Relaxed structures: P42/mnm CoGa3(001) on P63mc CdS(10-10)

3 cells of CoGa3(001) on 4 of CdS(10-10), with [110] along [1-210]; the film is strained by +3.5% and −4.8% in the plane and +1.5% along its normal. The learned potential PET-MAD placed the film on the substrate, for up to three pairs of terminations. DFT then relaxed up to 6 Å on each side of the interface, with the rest of the substrate held and the rest of the film rigid, and the same atoms of each slab alone.

The strained slab of P42/mnm CoGa3(001) alone (24 Co and 72 Ga atoms), relaxed in r2SCAN+rVV10:
96
Lattice="-8.2985 0 0 -4.1492 -13.5215 0 0 0 25.6" pbc="T T F"
Ga -6.579 -13.234 6.901
Ga -8.913 -12.696 6.896
Ga -4.854 -8.639 7.144
Ga -10.48 -8.242 7.067
Ga -9.171 -4.164 7.074
Ga -6.486 -3.773 7.146
Ga -11.268 -11.927 7.186
Ga -8.145 -7.259 7.233
Ga -3.208 -5.149 7.239
Ga -8.376 -0.492 7.173
Ga -7.155 -9.443 7.726
Ga -4.19 -2.961 7.732
Ga -5.675 -6.209 8.212
Ga -5.303 -11.185 8.261
Ga -9.469 -10.473 8.303
Ga -1.874 -1.932 8.312
Ga -6.042 -1.219 8.263
Co -3.373 -9.923 8.518
Co -7.971 -2.488 8.514
Co -3.647 -7.08 8.611
Co -7.7 -5.33 8.608
Co -7.528 -11.604 8.69
Co -3.816 -0.803 8.694
Ga -9.822 -6.205 8.948
Ga -4.939 -8.544 9.991
Ga -6.405 -3.866 9.991
Ga -6.385 -13.085 10.072
Ga -9.112 -12.84 10.068
Ga -10.523 -8.544 10.062
Ga -9.118 -3.866 10.063
Ga -7.648 -7.192 10.186
Ga -3.697 -5.217 10.187
Ga -11.807 -11.583 10.266
Ga -7.836 -0.826 10.265
Ga -7.656 -9.928 10.395
Ga -3.688 -2.48 10.398
Co -10.586 -12.95 11.843
Co -4.906 -12.98 11.843
Ga -5.596 -10.712 11.838
Co -9.044 -8.452 11.834
Co -6.39 -8.46 11.841
Ga -9.821 -6.204 11.848
Ga -5.673 -6.203 11.806
Co -2.299 -3.957 11.835
Co -4.954 -3.949 11.84
Ga -5.749 -1.697 11.836
Ga -9.814 -10.7 11.877
Ga -1.531 -1.707 11.878
Ga -3.597 -11.632 13.475
Ga -7.746 -9.793 13.475
Ga -7.746 -7.125 13.475
Ga -3.597 -5.286 13.475
Ga -3.597 -2.618 13.475
Ga -7.746 -0.779 13.475
Ga -9.049 -12.964 13.559
Ga -6.438 -12.962 13.565
Ga -10.587 -8.454 13.565
Ga -4.899 -8.457 13.559
Ga -9.049 -3.95 13.559
Ga -6.438 -3.947 13.565
Co -7.746 -11.599 15.071
Ga -9.824 -10.719 15.129
Ga -5.67 -10.713 15.13
Co -3.597 -9.821 15.071
Co -3.597 -7.092 15.071
Ga -9.82 -6.206 15.13
Ga -5.675 -6.211 15.129
Co -7.746 -5.314 15.071
Co -7.746 -2.584 15.071
Ga -5.67 -1.699 15.13
Ga -1.525 -1.704 15.129
Co -3.597 -0.807 15.071
Ga -9.05 -12.962 16.641
Ga -6.439 -12.969 16.633
Ga -10.588 -8.462 16.633
Ga -4.901 -8.455 16.641
Ga -6.439 -3.955 16.633
Ga -9.05 -3.948 16.641
Ga -3.599 -11.492 16.808
Ga -7.746 -9.909 16.791
Ga -7.748 -6.985 16.808
Ga -3.597 -5.402 16.791
Ga -3.599 -2.478 16.808
Ga -7.746 -0.895 16.791
Co -10.674 -12.961 18.192
Co -4.821 -12.961 18.19
Co -8.97 -8.454 18.19
Co -6.525 -8.454 18.192
Co -4.821 -3.947 18.19
Co -2.376 -3.946 18.192
Ga -9.815 -10.712 18.561
Ga -5.681 -10.709 18.562
Ga -9.83 -6.201 18.562
Ga -5.666 -6.205 18.561
Ga -5.681 -1.694 18.562
Ga -1.517 -1.698 18.561
